Relaxed point defects in NaMg4P3 (R-3m)

Each is one defect in a periodic cell, named by the atoms that it adds and removes. Nearby atoms may have rearranged, and its site needn't be the most stable one. Unless it was free, the lattice is the bulk crystal's, which may come from another functional.

One interstitial S atom (Mg32Na8P24S), relaxed in r2SCAN with the lattice free:
65
Lattice="-8.5198 -7.3899 0.0001 -8.5126 7.3816 -0.0265 -0.0266 -19.6754 -11.0747" pbc="T T T"
Na -12.822 -19.642 -11.069
Na -8.559 -19.633 -11.081
Na -8.255 -26.737 -11.038
Na -10.681 -23.412 -11.032
Na -6.394 -23.402 -11.023
Na -10.775 -16.422 -11.046
Na -6.474 -15.997 -11.014
Mg -10.62 -13.558 -9.15
P -8.529 -22.152 -9.107
P -10.666 -18.482 -9.069
P -6.408 -18.459 -9.099
P -12.803 -14.787 -9.108
P -4.275 -14.764 -9.085
P -6.384 -11.063 -9.092
P -10.661 -11.046 -9.133
P -8.464 -14.816 -8.977
Mg -10.664 -20.938 -8.712
Mg -6.395 -20.918 -8.733
Mg -6.395 -13.53 -8.65
Mg -12.79 -17.224 -8.577
Mg -8.535 -17.247 -8.574
Mg -4.278 -17.223 -8.649
Mg -8.535 -9.831 -8.579
Mg -10.686 -11.225 -6.683
Mg -8.489 -7.311 -6.652
Mg -12.725 -14.697 -6.642
Mg -8.599 -14.719 -6.553
Mg -4.287 -14.743 -6.593
Mg -14.904 -11.099 -6.64
Mg -6.386 -11.105 -6.623
Mg -2.148 -11.111 -6.595
P -8.508 -9.857 -5.675
P -12.802 -9.853 -5.551
P -4.271 -9.837 -5.585
P -8.542 -2.469 -5.56
P -6.403 -13.52 -5.479
P -10.655 -6.15 -5.503
P -6.388 -6.138 -5.5
P -10.669 -13.544 -5.378
Mg -10.574 -8.697 -4.662
Mg -14.97 -8.613 -4.468
Mg -6.407 -8.642 -4.482
Mg -12.827 -4.866 -4.457
Mg -8.502 -4.876 -4.463
Mg -8.527 -12.232 -4.437
Mg -2.171 -8.673 -4.415
Mg -4.266 -4.901 -4.446
Mg -2.145 -6.166 -2.518
Mg -14.938 -6.131 -2.465
Mg -6.389 -6.134 -2.511
Mg -10.677 -5.989 -2.529
Mg -4.425 -2.509 -2.465
P -10.95 -8.44 -2.256
Mg -12.819 -2.432 -2.333
Mg -8.565 -2.45 -2.34
Mg -8.541 -9.836 -2.233
P -6.421 -8.568 -2.005
P -12.828 -4.877 -1.964
P -8.513 -4.909 -1.971
P -4.275 -4.928 -1.957
P -6.462 -1.195 -1.97
P -8.549 2.462 -1.997
P -10.688 -1.22 -1.948
S -1.421 -1.648 -0.458
Na -4.331 0.082 -0.065
